Relaxed point defects in LiCu3P4Y8O8 (Aem2)

Each is one defect in a periodic cell, named by the atoms that it adds and removes. Nearby atoms may have rearranged, and its site needn't be the most stable one. Unless it was free, the lattice is the bulk crystal's, which may come from another functional.

Y in place of one O atom (Cu18Li6O47P24Y49, charge +5), loosely relaxed in r2SCAN:
144
Lattice="0 0 13.4279 0 -11.6309 6.714 14.0966 0 0" pbc="T T T"
Cu 7.207 -0.019 1.131
Y 11.966 -0.022 1.19
Y 1.89 -0.523 1.385
P 6.973 -1.916 2.229
P 14.013 -2.008 2.29
O 11.396 -3.865 3.342
Y 9.151 -3.844 3.346
Cu 0.003 -3.918 3.378
O 2.675 -3.892 3.365
Y 4.937 -3.883 3.367
O 2.704 -0.123 3.424
Y 9.179 0 3.412
Y 11.976 -5.742 4.401
Y 2.102 -5.83 4.503
O 4.364 -5.845 4.499
Cu 7.084 -5.8 4.469
O 9.741 -5.79 4.472
Y 2.102 -2.004 4.52
O 4.382 -1.962 4.511
Y 12.014 -1.957 4.516
Cu 7.026 -1.936 4.468
O 9.741 -1.92 4.476
P 7.105 -7.72 5.58
P 7.058 -3.874 5.597
P 14.083 -3.911 5.603
P 14.081 -0.005 5.573
P 0.421 -7.87 5.653
Y 2.689 -9.709 6.699
Y 5.549 -9.69 6.718
Y 9.25 -9.691 6.708
O 11.63 -9.698 6.702
Li 13.645 -9.696 6.704
O 11.601 -5.886 6.67
Li 13.712 -5.876 6.666
Y 4.937 -5.776 6.687
Y 9.219 -5.796 6.683
Li 0.181 -1.946 6.712
O 2.57 -1.937 6.714
Y 4.943 -1.938 6.708
Y 9.155 -1.946 6.709
O 11.431 -1.947 6.724
O 2.706 -5.665 6.779
O 3.99 -11.259 7.59
O 3.974 -8.159 7.585
Y 2.108 -0.001 7.731
O 9.747 -11.627 7.827
O 9.749 -7.758 7.825
Cu 7.195 -7.727 7.847
Cu 7.039 -3.885 7.835
O 9.759 -3.926 7.802
O 4.386 -3.825 7.842
Y 12.005 -3.841 7.838
O 4.385 -0.015 7.768
Y 11.998 -0.048 7.825
Y 11.973 -7.734 7.901
Y 2.114 -3.8 7.866
Y 1.901 -7.24 8.088
P 0.291 -9.696 8.873
P 6.969 -5.826 8.944
P 7.068 -1.934 8.95
P 7.102 -9.687 8.989
P 14.008 -5.754 9.001
P 14.059 -1.914 8.983
O 2.724 -0.02 9.895
Y 4.941 -0.047 10.044
Y 4.92 -11.619 10.107
O 11.46 -11.601 10.07
Cu 14.011 -11.605 10.064
Y 4.919 -7.763 10.11
Y 9.18 -7.754 10.124
O 11.459 -7.787 10.067
Cu 14.018 -7.778 10.063
O 2.703 -7.63 10.135
O 2.675 -3.864 10.078
Y 4.936 -3.868 10.08
Y 9.149 -3.906 10.059
O 11.394 -3.891 10.055
Cu 0.013 -3.84 10.089
Y 9.181 -0.036 10.053
O 11.462 -0.01 10.112
Cu 14.007 -0.009 10.147
Y 11.978 -2.017 11.114
Y 2.075 -9.695 11.182
O 4.344 -9.692 11.157
Cu 7.076 -9.69 11.206
O 9.75 -9.693 11.229
Y 11.992 -9.693 11.226
Y 2.105 -5.752 11.232
O 4.382 -5.79 11.228
Cu 7.026 -5.814 11.182
O 9.742 -5.833 11.186
Y 12.014 -5.8 11.223
Cu 7.076 -1.951 11.182
O 9.745 -1.964 11.187
Y 2.101 -1.928 11.216
O 4.362 -1.904 11.216
P 7.064 -11.627 12.307
P 7.062 -7.75 12.307
P 14.085 -7.752 12.287
P 7.061 -3.87 12.311
P 14.083 -3.845 12.313
P 7.113 -0.027 12.292
O 2.653 -9.692 13.415
Y 4.935 -9.691 13.411
Y 9.196 -9.691 13.446
O 11.531 -9.692 13.428
Li 13.771 -9.694 13.396
Li 0.185 -5.808 13.422
O 2.568 -5.816 13.429
Y 4.943 -5.81 13.424
Y 9.155 -5.805 13.418
O 11.431 -5.808 13.434
Y 4.928 -1.965 13.407
Y 9.217 -1.959 13.396
O 11.606 -1.867 13.385
Li 13.711 -1.878 13.38
O 2.699 -2.093 13.498
Y 2.108 -7.753 14.445
Cu 7.043 -11.621 14.546
Cu 7.046 -7.759 14.545
O 4.383 -7.736 14.482
Y 11.998 -7.706 14.538
Cu 7.036 -3.864 14.55
Y 12.005 -3.919 14.549
O 9.761 -3.829 14.517
O 9.754 -11.62 14.558
O 9.751 -7.762 14.558
Y 2.112 -3.955 14.582
O 4.386 -3.924 14.559
P 13.991 -9.696 15.636
P 6.968 -9.688 15.679
P 7.067 -5.811 15.663
P 14.051 -5.845 15.694
O 2.726 -7.734 16.615
Y 4.946 -7.699 16.754
Y 9.18 -7.719 16.766
O 11.458 -7.745 16.825
Cu 14.009 -7.746 16.854
Y 1.954 -9.693 17.304
Y 11.964 -9.691 17.83
Cu 7.194 -9.691 17.875
O 9.731 -9.691 17.909
O 3.995 -9.708 18.363
P 0.436 -11.517 19.083

Y in place of one O atom (Cu18Li6O47P24Y49, charge -1, atomic moments summing to 1.3 μB), loosely relaxed in r2SCAN:
144
Lattice="0 0 13.4279 0 -11.6309 6.714 14.0966 0 0" pbc="T T T"
Y 1.964 -0.409 1.109
Cu 7.068 -0.004 1.109
O 9.764 -0.015 1.105
P 14.076 -1.98 2.247
P 7.036 -1.943 2.227
Y 4.9 -3.87 3.334
O 2.651 -3.958 3.363
Y 9.164 -3.882 3.353
O 11.407 -3.88 3.35
Cu 14.094 -3.904 3.35
Y 4.983 -0.213 3.404
Cu 14.091 -0.015 3.357
Y 12.008 -5.81 4.43
Y 2.103 -1.948 4.377
Y 2.084 -5.823 4.451
O 4.396 -5.844 4.454
Cu 7.019 -5.812 4.469
O 9.764 -5.823 4.491
Cu 7.091 -1.958 4.475
O 9.741 -1.929 4.463
Y 12.02 -1.948 4.492
O 4.335 -2.035 4.595
P 0.022 -7.761 5.608
P 7.085 -7.744 5.577
P 7.093 -3.884 5.594
P 14.054 -3.862 5.58
P 7.043 -0.001 5.577
P 14.051 -0.002 5.603
Y 5.115 -9.694 6.504
O 2.673 -5.67 6.584
Li 0.509 -9.694 6.744
Y 9.181 -9.691 6.712
O 11.443 -9.694 6.727
Y 9.218 -5.811 6.703
O 11.566 -5.819 6.712
Li 13.661 -5.793 6.688
Li 0.402 -1.941 6.694
O 2.51 -1.907 6.732
Y 4.884 -1.918 6.733
Y 9.155 -1.946 6.701
O 11.41 -1.941 6.708
Y 4.91 -5.82 6.762
Y 12.03 -11.581 7.837
O 4.261 -11.468 7.778
O 4.249 -7.908 7.753
Y 12.032 -7.808 7.836
Cu 7.06 -7.745 7.82
O 9.769 -7.738 7.817
Y 1.966 -7.343 7.814
Cu 7.035 -3.871 7.825
O 9.757 -3.895 7.817
O 4.366 -3.783 7.8
Y 12.005 -3.82 7.838
Y 11.999 -0.063 7.835
Y 2.117 -3.892 7.858
Y 3.348 -9.695 8.912
P 7.07 -9.686 8.934
P 7.034 -5.803 8.939
P 7.085 -1.929 8.944
P 14.033 -1.929 8.944
P 0.055 -9.694 8.964
P 14.08 -5.778 8.961
O 2.681 -0.016 10.039
O 2.636 -11.581 10.094
Y 9.177 -11.628 10.065
O 11.431 -11.618 10.056
O 2.642 -7.807 10.086
Y 9.177 -7.756 10.061
O 11.433 -7.766 10.058
Cu 14.092 -7.738 10.069
Y 4.985 -7.548 10.105
Cu 0.005 -3.851 10.067
Y 4.903 -3.887 10.052
Y 9.163 -3.872 10.068
O 11.406 -3.877 10.065
O 2.653 -3.796 10.078
Y 4.936 -0.006 10.051
Y 9.181 0 10.064
Cu 14.059 -0.005 10.082
O 4.296 -9.703 11.095
Y 2.104 -5.81 11.092
Y 12.009 -1.946 11.143
Cu 7.003 -9.694 11.163
O 9.757 -9.691 11.207
Y 12.008 -9.693 11.152
Cu 7.09 -5.799 11.187
O 9.734 -5.827 11.177
Y 12.018 -5.806 11.206
Y 2.087 -1.927 11.17
O 4.4 -1.913 11.17
Cu 7.014 -1.941 11.184
O 9.765 -1.932 11.202
O 4.333 -5.72 11.307
Y 1.896 -9.696 11.444
P 7.039 -7.753 12.291
P 14.058 -7.753 12.317
P 7.091 -3.865 12.307
P 14.054 -3.895 12.296
P 7.085 -0.004 12.292
O 2.675 -2.083 13.301
Y 4.923 -9.694 13.362
Y 9.204 -9.692 13.422
O 11.555 -9.692 13.437
Li 0.407 -5.813 13.408
O 2.51 -5.845 13.448
Y 4.883 -5.835 13.445
Y 9.153 -5.806 13.417
O 11.407 -5.817 13.418
Li 13.652 -1.96 13.403
Y 9.217 -1.942 13.414
O 11.567 -1.935 13.426
O 2.667 -9.694 13.51
Li 13.648 -9.693 13.451
Y 4.906 -1.926 13.477
O 4.353 -11.625 14.533
Cu 7.051 -11.628 14.525
O 9.752 -11.618 14.525
O 4.352 -7.762 14.534
Cu 7.049 -7.754 14.526
O 9.752 -7.767 14.524
O 4.369 -3.97 14.514
Cu 7.034 -3.879 14.538
O 9.757 -3.857 14.528
Y 2.082 -11.597 14.576
Y 2.082 -7.79 14.577
Y 11.999 -7.694 14.55
Y 2.119 -3.861 14.571
Y 12.005 -3.94 14.55
P 7.076 -9.689 15.638
P 0.023 -9.695 15.682
P 7.086 -5.817 15.656
P 14.03 -5.832 15.657
O 11.43 -11.624 16.777
Y 9.182 -7.752 16.776
O 11.43 -7.763 16.777
Cu 14.06 -7.75 16.797
O 2.675 -7.736 16.756
Y 4.933 -7.741 16.76
Y 2.07 -9.696 17.758
O 4.324 -9.685 17.846
Cu 7.145 -9.692 17.866
O 9.755 -9.691 17.912
Y 12.044 -9.693 17.939
P 0.023 -11.627 19.034

Y in place of one O atom (Cu18Li6O47P24Y49, charge -3), loosely relaxed in r2SCAN:
144
Lattice="0 0 13.4279 0 -11.6309 6.714 14.0966 0 0" pbc="T T T"
Y 1.982 -0.432 1.131
Cu 7.032 -0.007 1.115
O 9.775 -0.019 1.104
P 7.045 -1.945 2.228
P 14.058 -1.984 2.251
Y 4.881 -3.859 3.318
Y 9.172 0.001 3.349
O 2.632 -3.997 3.364
Cu 0.015 -3.908 3.353
Y 9.16 -3.884 3.358
O 11.402 -3.884 3.351
Y 4.958 -0.237 3.435
Cu 0.009 -0.017 3.361
O 4.406 -5.858 4.439
Y 2.091 -5.84 4.448
Y 12.012 -5.81 4.431
Y 2.118 -1.936 4.359
Cu 6.997 -5.81 4.468
O 9.77 -5.831 4.491
Cu 7.082 -1.959 4.473
Y 12.024 -1.953 4.491
O 9.749 -1.929 4.463
O 4.33 -2.117 4.608
P 0.016 -7.768 5.613
P 7.087 -7.742 5.577
P 7.119 -3.884 5.591
P 14.039 -3.864 5.581
P 14.058 -0.013 5.61
Y 5.127 -9.691 6.481
O 2.669 -5.667 6.551
Y 9.18 -9.694 6.726
O 11.438 -9.695 6.726
Y 9.219 -5.805 6.703
O 11.566 -5.82 6.711
Li 13.668 -5.797 6.689
Li 0.447 -1.959 6.701
Y 4.856 -1.878 6.72
Y 9.152 -1.949 6.697
O 11.407 -1.939 6.707
Li 0.554 -9.692 6.762
Y 4.895 -5.813 6.803
O 2.497 -1.924 6.759
O 4.26 -7.958 7.747
Y 12.038 -11.579 7.844
O 4.248 -11.423 7.756
Y 12.04 -7.811 7.845
Cu 7.051 -7.74 7.822
O 9.777 -7.735 7.815
Y 1.996 -7.318 7.843
Cu 7.023 -3.861 7.819
O 9.767 -3.895 7.819
O 4.386 -3.751 7.784
Y 12.012 -3.82 7.838
Y 12.003 -0.067 7.834
Y 2.142 -3.929 7.88
Y 3.371 -9.698 8.927
P 7.1 -9.687 8.926
P 7.052 -5.795 8.937
P 7.103 -1.926 8.943
P 14.013 -1.925 8.943
P 0.006 -9.696 8.964
P 14.061 -5.779 8.965
Y 4.88 -3.907 10.032
O 2.668 -0.006 10.043
O 11.424 -11.619 10.061
O 2.594 -11.521 10.052
O 2.6 -7.846 10.087
Y 9.172 -7.753 10.06
O 11.422 -7.765 10.064
Cu 0.027 -7.744 10.077
Y 4.961 -7.505 10.094
Y 9.159 -3.871 10.07
O 11.401 -3.874 10.066
Cu 0.01 -3.845 10.067
O 2.637 -3.752 10.09
Y 4.93 -0.01 10.055
Y 9.18 -0.003 10.061
Cu 14.059 -0.002 10.08
O 4.295 -9.668 11.024
Y 12.012 -9.694 11.144
Y 2.117 -5.805 11.052
Y 12.01 -1.946 11.145
Cu 6.996 -9.691 11.15
O 9.759 -9.693 11.211
Cu 7.083 -5.798 11.185
O 9.743 -5.826 11.177
Y 12.024 -5.806 11.204
Y 2.088 -1.909 11.168
O 4.408 -1.9 11.168
Cu 6.983 -1.944 11.185
O 9.768 -1.926 11.206
O 4.327 -5.694 11.334
Y 1.912 -9.725 11.465
P 7.035 -11.629 12.287
P 7.046 -7.753 12.285
P 14.059 -7.756 12.323
P 7.105 -3.864 12.306
P 14.04 -3.895 12.296
P 7.087 -0.005 12.295
Y 4.915 -9.722 13.326
O 2.67 -2.087 13.272
Y 9.204 -9.694 13.422
O 11.558 -9.694 13.435
Li 0.448 -5.806 13.403
Y 4.874 -5.848 13.444
Y 9.152 -5.804 13.414
O 11.406 -5.819 13.42
Li 13.661 -1.957 13.403
Y 9.213 -1.944 13.417
O 11.565 -1.934 13.425
O 2.659 -9.666 13.545
Li 13.643 -9.696 13.45
O 2.503 -5.841 13.459
Y 4.891 -1.924 13.518
Cu 7.047 -11.624 14.524
O 9.757 -11.618 14.522
O 4.359 -7.761 14.547
Cu 7.034 -7.762 14.52
O 9.759 -7.77 14.52
Y 12.005 -7.694 14.548
O 4.376 -3.991 14.503
Cu 7.03 -3.883 14.536
O 9.762 -3.858 14.53
Y 2.093 -11.593 14.554
O 4.358 -11.607 14.582
Y 2.087 -7.78 14.572
Y 12.009 -3.939 14.55
Y 2.13 -3.832 14.585
P 7.097 -9.689 15.64
P 0.012 -9.694 15.682
P 7.101 -5.822 15.653
P 14.017 -5.833 15.653
O 11.424 -11.62 16.777
Y 9.181 -7.752 16.771
O 11.428 -7.767 16.776
O 2.673 -7.747 16.755
Y 4.933 -7.744 16.758
Cu 14.057 -7.749 16.799
Y 2.066 -9.695 17.753
O 4.327 -9.691 17.832
Cu 7.164 -9.693 17.867
O 9.751 -9.691 17.917
Y 12.045 -9.694 17.945
P 0.014 -11.62 19.036

Y in place of one O atom (Cu18Li6O47P24Y49, charge +2, atomic moments summing to 0.9 μB), relaxed in r2SCAN:
144
Lattice="0 0 13.4279 0 -11.6309 6.714 14.0966 0 0" pbc="T T T"
Y 1.897 -0.393 1.017
Cu 7.076 -0.002 1.114
O 9.756 -0.018 1.101
P 0.003 -1.971 2.233
P 7.016 -1.938 2.232
O 2.674 -3.886 3.334
O 11.416 -3.874 3.348
Cu 14.083 -3.887 3.343
Cu 0.005 -0.012 3.344
O 2.694 -0.033 3.326
Y 4.934 -3.904 3.356
Y 9.17 -3.877 3.353
Y 5.039 -0.148 3.439
Y 2.074 -5.793 4.449
Y 11.999 -5.807 4.423
Y 2.09 -1.943 4.431
O 4.373 -5.821 4.469
Cu 7.066 -5.819 4.47
O 9.753 -5.818 4.488
O 4.348 -1.992 4.53
Cu 7.102 -1.956 4.48
O 9.732 -1.922 4.463
Y 12.016 -1.942 4.488
P 0.026 -7.742 5.593
P 7.054 -7.747 5.586
P 7.071 -3.886 5.596
P 14.082 -3.86 5.573
Y 5.089 -9.691 6.553
O 2.689 -5.684 6.646
Li 0.387 -9.694 6.713
Y 9.186 -9.692 6.71
O 11.462 -9.694 6.732
Y 4.944 -5.817 6.699
Y 9.22 -5.808 6.701
O 11.569 -5.814 6.71
Li 13.627 -5.78 6.68
Li 0.316 -1.927 6.697
O 2.538 -1.915 6.718
Y 4.902 -1.941 6.729
Y 9.162 -1.943 6.707
O 11.423 -1.938 6.705
Y 1.895 -7.366 7.73
Y 12.018 -11.592 7.832
O 4.228 -11.512 7.819
O 4.229 -7.87 7.815
Y 12.018 -7.796 7.831
Cu 7.075 -7.749 7.828
O 9.757 -7.736 7.813
Cu 7.047 -3.878 7.828
O 9.75 -3.893 7.817
Y 2.093 -3.846 7.833
O 4.359 -3.846 7.823
Y 11.997 -3.818 7.837
Y 11.997 -0.058 7.843
O 4.359 -0.013 7.817
Cu 7.051 0 7.822
Y 3.204 -9.692 8.896
P 7.061 -9.689 8.946
P 0.002 -5.787 8.948
P 7.014 -5.809 8.945
P 7.073 -1.934 8.945
P 0.137 -9.693 8.961
P 14.053 -1.935 8.951
O 11.446 -11.609 10.049
O 11.446 -7.775 10.049
O 2.699 -7.72 10.037
O 2.674 -3.87 10.049
Y 9.186 -11.625 10.064
Y 9.186 -7.76 10.063
Cu 0 -7.74 10.059
Y 9.17 -3.874 10.066
O 11.413 -3.884 10.063
Cu 14.087 -3.867 10.059
Y 4.935 -3.849 10.07
O 2.68 -0.03 10.052
Y 4.932 -0.008 10.057
Cu 14.065 -0.007 10.075
Y 5.038 -7.605 10.155
O 4.293 -9.692 11.06
Y 2.093 -5.814 11.145
Y 12 -1.949 11.136
Cu 7.053 -9.692 11.183
O 9.752 -9.692 11.214
Y 12.006 -9.693 11.16
O 4.351 -5.76 11.243
Cu 7.106 -5.796 11.193
O 9.729 -5.831 11.178
Y 12.014 -5.813 11.202
Y 2.075 -1.961 11.164
O 4.375 -1.931 11.183
Cu 7.064 -1.934 11.183
O 9.754 -1.936 11.202
Y 1.886 -9.693 11.459
P 7.031 -11.629 12.306
P 14.071 -11.625 12.304
P 14.074 -7.764 12.305
P 7.031 -7.749 12.306
P 7.068 -3.861 12.312
P 14.081 -3.898 12.288
P 0.029 -0.015 12.307
P 7.059 -0.002 12.3
Y 4.937 -9.691 13.405
Y 9.213 -9.691 13.436
O 11.569 -9.693 13.438
Li 0.321 -5.83 13.41
O 2.539 -5.84 13.43
Y 4.903 -5.811 13.443
Y 9.162 -5.811 13.421
O 11.422 -5.819 13.418
O 2.691 -2.073 13.36
Li 13.625 -1.974 13.393
Y 4.945 -1.937 13.413
Y 9.22 -1.944 13.415
O 11.571 -1.939 13.423
O 2.691 -9.694 13.509
Li 13.63 -9.694 13.454
O 9.752 -11.618 14.528
Cu 7.05 -7.752 14.536
O 9.752 -7.765 14.529
O 4.358 -7.741 14.533
Y 2.092 -3.91 14.548
O 4.359 -3.909 14.538
Cu 7.047 -3.873 14.544
O 9.751 -3.86 14.529
Y 11.996 -3.941 14.549
Y 2.089 -11.6 14.583
Y 2.09 -7.789 14.584
Y 11.998 -7.7 14.557
P 7.058 -9.69 15.648
P 0.036 -9.695 15.682
P 7.072 -5.813 15.659
P 14.052 -5.825 15.663
Y 9.179 -11.627 16.777
O 11.431 -11.626 16.78
Y 9.179 -7.757 16.777
O 11.431 -7.761 16.779
O 2.678 -7.726 16.768
Y 4.931 -7.746 16.773
Cu 14.066 -7.748 16.79
Y 2.07 -9.695 17.779
O 4.319 -9.693 17.886
Cu 7.127 -9.692 17.877
O 9.747 -9.692 17.918
Y 12.033 -9.693 17.923

Y in place of one O atom (Cu18Li6O47P24Y49, charge +4, atomic moments summing to 0.8 μB), loosely relaxed in r2SCAN:
144
Lattice="0 0 13.4279 0 -11.6309 6.714 14.0966 0 0" pbc="T T T"
Cu 7.217 -0.013 1.131
Y 11.984 -0.012 1.2
Y 1.973 -0.561 1.445
P 7.01 -1.916 2.233
P 13.982 -1.997 2.297
Cu 0.034 -3.917 3.382
O 2.661 -3.884 3.367
Y 4.928 -3.861 3.351
O 11.387 -3.879 3.354
Y 9.145 -3.848 3.351
O 2.724 -0.116 3.472
Y 11.985 -5.762 4.408
Y 2.109 -5.837 4.512
O 4.375 -5.812 4.489
Cu 7.088 -5.799 4.471
O 9.741 -5.798 4.481
O 4.399 -1.964 4.499
Cu 7.047 -1.929 4.473
O 9.75 -1.916 4.488
Y 12.003 -1.948 4.466
Y 2.089 -2.01 4.564
P 0.368 -7.857 5.643
P 7.062 -7.729 5.584
P 0.02 -3.907 5.611
P 7.074 -3.868 5.597
Y 2.5 -9.785 6.684
Y 5.431 -9.757 6.705
Y 9.244 -9.693 6.705
O 11.618 -9.698 6.705
Li 13.615 -9.691 6.697
O 11.594 -5.875 6.678
Li 13.708 -5.871 6.67
Y 9.211 -5.803 6.687
Y 4.957 -5.739 6.671
O 2.68 -1.951 6.715
Y 4.971 -1.926 6.709
Y 9.189 -1.934 6.718
O 11.529 -1.94 6.723
Li 13.768 -1.944 6.708
O 2.725 -5.671 6.783
O 4.083 -11.415 7.603
O 3.907 -8.268 7.607
Y 2.11 -0.079 7.743
O 9.759 -11.622 7.837
O 9.752 -7.757 7.82
Cu 7.136 -7.738 7.837
Cu 7.059 -3.877 7.837
O 9.764 -3.915 7.798
Y 2.104 -3.787 7.848
O 4.403 -3.825 7.841
O 9.754 -0.005 7.84
Y 11.978 -7.749 7.898
Y 11.992 -3.869 7.86
Y 1.916 -7.26 8.072
P 0.266 -9.695 8.865
P 6.981 -5.827 8.935
P 7.088 -9.685 8.978
P 14.001 -5.76 8.999
P 7.082 -1.928 8.953
P 14.091 -1.919 8.969
O 2.696 -0.053 9.888
Y 4.942 -11.629 10.101
Y 9.185 -11.612 10.126
O 11.458 -11.588 10.082
Cu 14.028 -11.599 10.071
Y 4.916 -7.758 10.108
Y 9.178 -7.766 10.116
O 11.453 -7.784 10.069
Cu 14.026 -7.779 10.067
O 2.699 -7.621 10.143
O 2.669 -3.865 10.073
Y 4.931 -3.868 10.068
Y 9.145 -3.887 10.071
O 11.391 -3.877 10.059
Cu 0.024 -3.84 10.088
Y 4.909 -0.016 10.097
Y 9.181 -0.034 10.058
Cu 14.029 -0.004 10.121
Y 2.099 -9.69 11.113
Y 11.996 -1.987 11.119
O 4.347 -9.683 11.175
Cu 7.048 -9.687 11.202
O 9.745 -9.685 11.219
O 4.396 -5.782 11.208
Cu 7.034 -5.811 11.173
O 9.748 -5.83 11.194
Y 12 -5.802 11.177
O 9.762 -1.96 11.189
Y 2.094 -1.93 11.217
O 4.365 -1.911 11.214
Cu 7.056 -1.945 11.184
Y 12.021 -9.685 11.28
Y 2.09 -5.747 11.257
P 7.064 -11.62 12.313
P 14.079 -11.628 12.298
P 7.065 -7.744 12.301
P 14.08 -7.75 12.295
P 0.004 -3.852 12.314
P 7.079 -3.868 12.307
P 7.152 -0.021 12.294
Li 0.403 -9.688 13.409
O 2.533 -9.679 13.419
Y 4.896 -9.683 13.423
Y 9.153 -9.69 13.434
O 11.41 -9.688 13.435
O 2.678 -5.794 13.418
Y 4.971 -5.791 13.412
Y 9.191 -5.803 13.42
O 11.531 -5.81 13.434
Li 13.758 -5.806 13.421
Y 4.912 -1.928 13.418
Y 9.22 -1.947 13.393
O 11.604 -1.87 13.39
Li 13.731 -1.881 13.389
O 2.682 -2.12 13.469
O 4.382 -11.614 14.487
Y 12.002 -11.59 14.537
Y 12.001 -7.79 14.534
Y 2.116 -7.66 14.457
O 4.387 -7.736 14.47
Cu 7.061 -7.749 14.537
Cu 7.043 -3.856 14.544
O 9.773 -3.837 14.512
Cu 7.022 -11.613 14.556
O 9.748 -7.737 14.557
Y 2.093 -3.973 14.562
O 4.398 -3.899 14.563
Y 11.998 -3.878 14.577
P 13.96 -9.691 15.634
P 6.975 -9.677 15.679
P 0.001 -5.84 15.686
P 7.074 -5.8 15.66
O 2.769 -7.714 16.625
Y 4.988 -7.66 16.732
O 11.453 -11.628 16.819
Y 9.184 -7.717 16.768
O 11.459 -7.745 16.817
Cu 14.017 -7.744 16.839
Y 2 -9.664 17.286
Y 11.977 -9.688 17.839
Cu 7.179 -9.686 17.882
O 9.737 -9.676 17.907
O 4.031 -9.898 18.314
P 0.387 -11.53 19.07

Y in place of one O atom (Cu18Li6O47P24Y49, charge -2, atomic moments summing to 1 μB), loosely relaxed in r2SCAN:
144
Lattice="0 0 13.4279 0 -11.6309 6.714 14.0966 0 0" pbc="T T T"
Y 1.986 -0.432 1.133
Cu 7.064 -0.006 1.105
O 9.767 -0.017 1.104
P 7.035 -1.944 2.224
P 14.067 -1.984 2.251
O 11.403 -3.882 3.347
Y 4.887 -3.848 3.321
O 2.642 -3.983 3.372
Cu 0.005 -3.911 3.35
Y 9.162 -3.883 3.355
Y 4.972 -0.237 3.387
Cu 14.092 -0.019 3.362
O 4.405 -5.852 4.441
Y 2.089 -5.838 4.447
Y 12.012 -5.808 4.432
Y 2.108 -1.958 4.353
Cu 6.996 -5.809 4.471
O 9.769 -5.825 4.49
Cu 7.087 -1.957 4.473
Y 12.021 -1.956 4.494
O 9.739 -1.928 4.462
O 4.333 -2.044 4.617
P 0.022 -7.768 5.612
P 7.09 -7.744 5.575
P 7.106 -3.883 5.592
P 14.044 -3.862 5.579
P 14.047 -0.009 5.61
Y 5.124 -9.696 6.487
O 2.67 -5.667 6.551
Y 9.18 -9.69 6.717
O 11.437 -9.694 6.724
Y 9.22 -5.808 6.701
O 11.567 -5.824 6.712
Li 13.669 -5.797 6.688
Li 0.451 -1.952 6.694
Y 9.152 -1.951 6.7
O 2.505 -1.896 6.74
Y 4.872 -1.898 6.735
O 11.404 -1.94 6.707
Li 0.554 -9.691 6.764
Y 4.895 -5.81 6.796
O 4.264 -7.949 7.74
Y 12.036 -11.576 7.843
O 4.265 -11.442 7.76
Y 12.038 -7.812 7.843
Cu 7.062 -7.744 7.819
O 9.77 -7.737 7.817
Y 1.998 -7.314 7.846
Cu 7.03 -3.866 7.821
O 9.762 -3.898 7.818
O 4.379 -3.752 7.782
Y 12.011 -3.822 7.835
Y 11.999 -0.067 7.835
Y 2.136 -3.926 7.88
Y 3.347 -9.698 8.917
P 7.077 -9.688 8.93
P 7.037 -5.8 8.936
P 7.096 -1.927 8.943
P 14.022 -1.924 8.941
P 0.027 -9.697 8.969
P 14.065 -5.777 8.965
Y 4.884 -3.913 10.03
O 2.679 -0.006 10.039
Y 4.936 -0.011 10.047
Y 9.175 -11.627 10.063
O 11.426 -11.621 10.06
O 2.618 -11.546 10.101
O 2.62 -7.843 10.11
Y 9.172 -7.756 10.061
O 11.424 -7.763 10.062
Cu 0.009 -7.738 10.074
Y 4.958 -7.509 10.082
Y 9.161 -3.869 10.068
O 11.403 -3.875 10.063
Cu 0.005 -3.844 10.067
O 2.644 -3.757 10.095
Y 9.182 -0.004 10.062
Cu 14.052 -0.004 10.085
O 4.291 -9.703 11.109
Y 12.009 -9.692 11.145
Y 2.117 -5.798 11.054
Y 12.011 -1.948 11.145
Cu 6.978 -9.693 11.155
O 9.757 -9.694 11.209
Cu 7.087 -5.798 11.186
O 9.734 -5.825 11.175
Y 12.02 -5.802 11.206
Y 2.09 -1.912 11.17
O 4.408 -1.9 11.166
Cu 6.984 -1.946 11.183
O 9.769 -1.929 11.205
O 4.333 -5.722 11.338
Y 1.892 -9.702 11.456
P 7.041 -11.629 12.287
P 7.045 -7.753 12.286
P 14.05 -7.754 12.321
P 7.096 -3.865 12.306
P 14.046 -3.894 12.296
P 7.091 -0.005 12.288
O 2.675 -2.084 13.28
Y 4.921 -9.692 13.356
Y 9.204 -9.691 13.42
O 11.554 -9.694 13.435
Li 0.448 -5.809 13.4
Y 9.152 -5.805 13.413
O 11.403 -5.818 13.419
Li 13.663 -1.956 13.403
Y 9.218 -1.944 13.413
O 11.566 -1.931 13.426
O 2.658 -9.691 13.511
Li 13.633 -9.695 13.452
O 2.505 -5.853 13.458
Y 4.877 -5.847 13.451
Y 4.899 -1.934 13.503
O 4.35 -11.605 14.54
Cu 7.057 -11.627 14.522
O 9.752 -11.618 14.522
O 4.352 -7.773 14.536
Cu 7.05 -7.755 14.522
O 9.754 -7.767 14.523
Y 12 -7.694 14.548
O 4.372 -3.993 14.506
Cu 7.034 -3.883 14.536
O 9.759 -3.857 14.528
Y 12.008 -3.938 14.546
Y 2.077 -11.597 14.579
Y 2.078 -7.79 14.577
Y 2.127 -3.84 14.583
P 7.083 -9.689 15.635
P 0.018 -9.695 15.682
P 7.096 -5.819 15.656
P 14.022 -5.835 15.651
O 11.428 -11.623 16.778
O 11.43 -7.763 16.777
Cu 14.053 -7.75 16.799
O 2.678 -7.746 16.751
Y 4.936 -7.741 16.761
Y 9.183 -7.749 16.776
Y 2.066 -9.694 17.752
O 4.329 -9.689 17.842
Cu 7.16 -9.692 17.862
O 9.752 -9.691 17.913
Y 12.046 -9.693 17.942
P 0.02 -11.619 19.039
